Relaxed structures from a DFT study of MoCp2 adsorbed on Mo(110)

They can include metastable forms and reference structures, such as a clean host or a free molecule. Learned potentials proposed many of the starting structures, and made any amorphous part.

A slab (C10H10Mo101), relaxed in rev-vdW-DF2 with the first 50 atoms held:
121
Lattice="13.6343 0 0 -4.5448 12.8545 0 0 0 25" pbc="T T F"
Mo 0 0 6
Mo 2.727 0 6
Mo 5.454 0 6
Mo 8.181 0 6
Mo 10.907 0 6
Mo -0.909 2.571 6
Mo 1.818 2.571 6
Mo 4.545 2.571 6
Mo 7.272 2.571 6
Mo 9.998 2.571 6
Mo -1.818 5.142 6
Mo 0.909 5.142 6
Mo 3.636 5.142 6
Mo 6.363 5.142 6
Mo 9.089 5.142 6
Mo -2.727 7.713 6
Mo 0 7.713 6
Mo 2.727 7.713 6
Mo 5.454 7.713 6
Mo 8.181 7.713 6
Mo -3.636 10.284 6
Mo -0.909 10.284 6
Mo 1.818 10.284 6
Mo 4.545 10.284 6
Mo 7.272 10.284 6
Mo 0.909 1.286 8.226
Mo 3.636 1.286 8.226
Mo 6.363 1.286 8.226
Mo 9.089 1.286 8.226
Mo 11.816 1.286 8.226
Mo 0 3.856 8.226
Mo 2.727 3.856 8.226
Mo 5.454 3.856 8.226
Mo 8.181 3.856 8.226
Mo 10.907 3.856 8.226
Mo -0.909 6.427 8.226
Mo 1.818 6.427 8.226
Mo 4.545 6.427 8.226
Mo 7.272 6.427 8.226
Mo 9.999 6.427 8.226
Mo -1.818 8.998 8.226
Mo 0.909 8.998 8.226
Mo 3.636 8.998 8.226
Mo 6.363 8.998 8.226
Mo 9.089 8.998 8.226
Mo -2.727 11.569 8.226
Mo 0 11.569 8.226
Mo 2.727 11.569 8.226
Mo 5.454 11.569 8.226
Mo 8.181 11.569 8.226
Mo -0.896 2.592 10.428
Mo 9.108 5.151 10.434
Mo 4.538 10.269 10.431
Mo 3.625 12.839 10.443
Mo 0.897 12.85 10.442
Mo 2.732 0.002 10.455
Mo 10.9 0.003 10.475
Mo 13.628 0.002 10.46
Mo 7.279 2.546 10.452
Mo 1.822 2.567 10.459
Mo 4.548 2.571 10.458
Mo 10.002 2.577 10.492
Mo -1.811 5.137 10.464
Mo 0.916 5.149 10.461
Mo 3.64 5.139 10.453
Mo 6.369 5.129 10.463
Mo -2.724 7.716 10.459
Mo -0.003 7.71 10.465
Mo 2.723 7.708 10.461
Mo 5.455 7.714 10.45
Mo 8.175 7.714 10.454
Mo -0.907 10.285 10.458
Mo 1.811 10.278 10.462
Mo 7.266 10.294 10.462
Mo 9.986 10.293 10.46
Mo 0.945 1.299 12.587
Mo 3.652 1.286 12.591
Mo 6.384 1.319 12.624
Mo 11.897 1.342 12.622
Mo 10.91 3.839 12.638
Mo 0.01 3.871 12.581
Mo 2.748 3.856 12.603
Mo 5.444 3.867 12.624
Mo -0.903 6.426 12.6
Mo 1.826 6.429 12.605
Mo 4.549 6.417 12.598
Mo 7.267 6.453 12.589
Mo 10.01 6.462 12.558
Mo -1.814 9.012 12.601
Mo 0.886 8.985 12.605
Mo 3.639 8.989 12.579
Mo 6.357 8.98 12.591
Mo 9.082 9.01 12.578
Mo 2.719 11.53 12.563
Mo 5.417 11.511 12.647
Mo -2.724 11.575 12.577
Mo -0.004 11.578 12.585
Mo 8.2 3.943 12.666
Mo 8.142 11.602 12.724
Mo 9.072 1.209 12.777
Mo 10.782 0.149 14.612
C 7.563 1.602 14.608
C 6.942 2.987 14.553
C 9.268 3.276 14.725
H 8.82 11.098 14.702
C 7.999 3.965 14.841
C 9.04 1.799 14.862
H 5.948 3.16 15.002
H 10.197 3.721 15.114
H 7.08 0.816 15.203
C 8.036 11.706 15.238
H 7.831 4.906 15.363
H 0.022 0.803 15.586
H 6.475 10.148 15.703
C 12.818 0.151 15.817
H 9.401 1.346 15.824
C 6.873 11.143 15.878
C 11.786 0.398 16.755
C 6.381 12.107 16.797
H 11.666 1.308 17.34
H 5.497 11.996 17.422

A slab (C10H10Mo101), relaxed in rev-vdW-DF2 with the first 50 atoms held:
121
Lattice="13.6343 0 0 -4.5448 12.8545 0 0 0 25" pbc="T T F"
Mo 0 0 6
Mo 2.727 0 6
Mo 5.454 0 6
Mo 8.181 0 6
Mo 10.907 0 6
Mo -0.909 2.571 6
Mo 1.818 2.571 6
Mo 4.545 2.571 6
Mo 7.272 2.571 6
Mo 9.998 2.571 6
Mo -1.818 5.142 6
Mo 0.909 5.142 6
Mo 3.636 5.142 6
Mo 6.363 5.142 6
Mo 9.089 5.142 6
Mo -2.727 7.713 6
Mo 0 7.713 6
Mo 2.727 7.713 6
Mo 5.454 7.713 6
Mo 8.181 7.713 6
Mo -3.636 10.284 6
Mo -0.909 10.284 6
Mo 1.818 10.284 6
Mo 4.545 10.284 6
Mo 7.272 10.284 6
Mo 0.909 1.286 8.226
Mo 3.636 1.286 8.226
Mo 6.363 1.286 8.226
Mo 9.089 1.286 8.226
Mo 11.816 1.286 8.226
Mo 0 3.856 8.226
Mo 2.727 3.856 8.226
Mo 5.454 3.856 8.226
Mo 8.181 3.856 8.226
Mo 10.907 3.856 8.226
Mo -0.909 6.427 8.226
Mo 1.818 6.427 8.226
Mo 4.545 6.427 8.226
Mo 7.272 6.427 8.226
Mo 9.999 6.427 8.226
Mo -1.818 8.998 8.226
Mo 0.909 8.998 8.226
Mo 3.636 8.998 8.226
Mo 6.363 8.998 8.226
Mo 9.089 8.998 8.226
Mo -2.727 11.569 8.226
Mo 0 11.569 8.226
Mo 2.727 11.569 8.226
Mo 5.454 11.569 8.226
Mo 8.181 11.569 8.226
Mo 5.451 0.005 10.447
Mo -0.888 2.59 10.423
Mo 10.004 2.58 10.449
Mo 6.37 5.139 10.446
Mo 9.088 5.146 10.449
Mo 2.723 7.7 10.442
Mo 4.551 10.271 10.429
Mo 10.898 0.015 10.456
Mo 1.828 2.568 10.456
Mo 4.549 2.568 10.453
Mo 7.275 2.563 10.454
Mo 3.646 5.135 10.461
Mo 11.812 5.146 10.463
Mo 0.917 5.151 10.464
Mo -0.004 7.718 10.459
Mo 5.443 7.706 10.453
Mo 8.172 7.727 10.46
Mo 10.903 7.715 10.456
Mo -0.91 10.288 10.452
Mo 1.83 10.28 10.474
Mo 7.261 10.298 10.471
Mo 9.995 10.283 10.456
Mo -4.542 12.848 10.46
Mo 3.648 12.843 10.484
Mo -1.818 12.851 10.452
Mo 0.938 1.286 12.591
Mo 3.642 1.285 12.604
Mo 6.332 1.294 12.607
Mo 11.855 1.296 12.601
Mo 2.731 3.843 12.597
Mo 5.459 3.848 12.601
Mo 0.007 3.854 12.565
Mo 8.172 3.868 12.594
Mo 10.894 3.855 12.593
Mo -0.916 6.425 12.598
Mo 1.818 6.419 12.576
Mo 4.553 6.377 12.571
Mo 7.285 6.412 12.585
Mo 10.008 6.431 12.598
Mo -1.826 9.001 12.598
Mo 0.879 8.985 12.579
Mo 9.105 9.009 12.594
Mo -2.729 11.573 12.604
Mo -0.011 11.563 12.591
Mo 2.665 11.599 12.615
Mo 8.185 11.603 12.626
Mo 9.063 1.33 12.703
Mo 6.385 8.939 12.692
Mo 3.646 9 12.67
Mo 5.461 11.556 12.684
C 3.808 10.608 14.533
Mo 10.597 0.367 14.629
C 3.652 9.183 14.841
C 5.969 9.694 14.828
C 5.241 11.005 14.824
C 4.989 8.628 14.86
H 2.999 11.306 14.854
H 11.14 3.516 15.06
H 5.205 7.622 15.225
H 6.939 9.599 15.323
H 2.8 8.736 15.352
C 10.999 2.555 15.568
H -0.528 1.822 15.792
H 5.32 11.534 15.807
H 8.785 2.514 15.929
C 12.048 1.691 16.001
C 9.76 2.053 16.063
C 11.464 0.664 16.795
C 10.052 0.892 16.84
H 7.457 12.709 17.282
H 9.322 0.296 17.385

A slab (C10H10Mo101), relaxed in rev-vdW-DF2 with the first 50 atoms held:
121
Lattice="13.6343 0 0 -4.5448 12.8545 0 0 0 25" pbc="T T F"
Mo 0 0 6
Mo 2.727 0 6
Mo 5.454 0 6
Mo 8.181 0 6
Mo 10.907 0 6
Mo -0.909 2.571 6
Mo 1.818 2.571 6
Mo 4.545 2.571 6
Mo 7.272 2.571 6
Mo 9.998 2.571 6
Mo -1.818 5.142 6
Mo 0.909 5.142 6
Mo 3.636 5.142 6
Mo 6.363 5.142 6
Mo 9.089 5.142 6
Mo -2.727 7.713 6
Mo 0 7.713 6
Mo 2.727 7.713 6
Mo 5.454 7.713 6
Mo 8.181 7.713 6
Mo -3.636 10.284 6
Mo -0.909 10.284 6
Mo 1.818 10.284 6
Mo 4.545 10.284 6
Mo 7.272 10.284 6
Mo 0.909 1.286 8.226
Mo 3.636 1.286 8.226
Mo 6.363 1.286 8.226
Mo 9.089 1.286 8.226
Mo 11.816 1.286 8.226
Mo 0 3.856 8.226
Mo 2.727 3.856 8.226
Mo 5.454 3.856 8.226
Mo 8.181 3.856 8.226
Mo 10.907 3.856 8.226
Mo -0.909 6.427 8.226
Mo 1.818 6.427 8.226
Mo 4.545 6.427 8.226
Mo 7.272 6.427 8.226
Mo 9.999 6.427 8.226
Mo -1.818 8.998 8.226
Mo 0.909 8.998 8.226
Mo 3.636 8.998 8.226
Mo 6.363 8.998 8.226
Mo 9.089 8.998 8.226
Mo -2.727 11.569 8.226
Mo 0 11.569 8.226
Mo 2.727 11.569 8.226
Mo 5.454 11.569 8.226
Mo 8.181 11.569 8.226
Mo 1.821 2.588 10.431
Mo 4.531 10.262 10.415
Mo 7.264 10.274 10.447
Mo 3.638 12.852 10.448
Mo 10.923 0.01 10.495
Mo -0.9 2.573 10.456
Mo 4.546 2.561 10.453
Mo 7.276 2.569 10.452
Mo 10.007 2.566 10.48
Mo 3.639 5.142 10.462
Mo 6.364 5.139 10.457
Mo 9.086 5.148 10.451
Mo 11.812 5.147 10.461
Mo 0.898 5.15 10.462
Mo -2.727 7.72 10.457
Mo -0.002 7.717 10.46
Mo 2.719 7.701 10.463
Mo 5.46 7.704 10.457
Mo 8.184 7.72 10.459
Mo -0.908 10.283 10.451
Mo 1.816 10.287 10.458
Mo 9.979 10.299 10.474
Mo -1.826 12.848 10.456
Mo 9.061 12.85 10.452
Mo 0.91 12.853 10.452
Mo 0.945 1.298 12.59
Mo 3.658 1.289 12.591
Mo 6.384 1.295 12.581
Mo -0.017 3.876 12.611
Mo 2.751 3.869 12.557
Mo 5.468 3.863 12.601
Mo 8.16 3.885 12.598
Mo 10.861 3.894 12.595
Mo -0.913 6.432 12.61
Mo 1.808 6.43 12.599
Mo 4.552 6.42 12.602
Mo 7.271 6.428 12.607
Mo 9.995 6.442 12.601
Mo -1.82 9.001 12.597
Mo 0.901 8.997 12.601
Mo 3.635 8.977 12.55
Mo 6.38 8.981 12.595
Mo 9.072 9.018 12.601
Mo -2.702 11.527 12.611
Mo 5.427 11.508 12.553
Mo -0.001 11.575 12.588
Mo 2.718 11.577 12.605
Mo 9.102 1.312 12.691
Mo 11.79 1.395 12.775
Mo 8.173 11.607 12.782
C -3.905 12.568 14.444
C -0.136 1.93 14.53
Mo 5.993 12.731 14.634
C 1.095 1.117 14.668
H -3.207 11.795 14.846
H -0.118 2.963 14.931
H 3.023 11.468 14.929
C 8.286 12.476 14.996
C 12.364 1.052 15.077
H 1.921 1.375 15.336
C 3.896 11.887 15.451
H 7.909 1.212 15.639
C 8.578 0.39 15.884
H 5.07 10.04 15.941
H 8.257 11.842 15.89
H 12.025 1.462 16.038
C 4.926 11.11 16.061
C 9.684 0.439 16.778
C 5.69 11.984 16.884
H 10.051 1.332 17.279
H 6.549 11.701 17.487
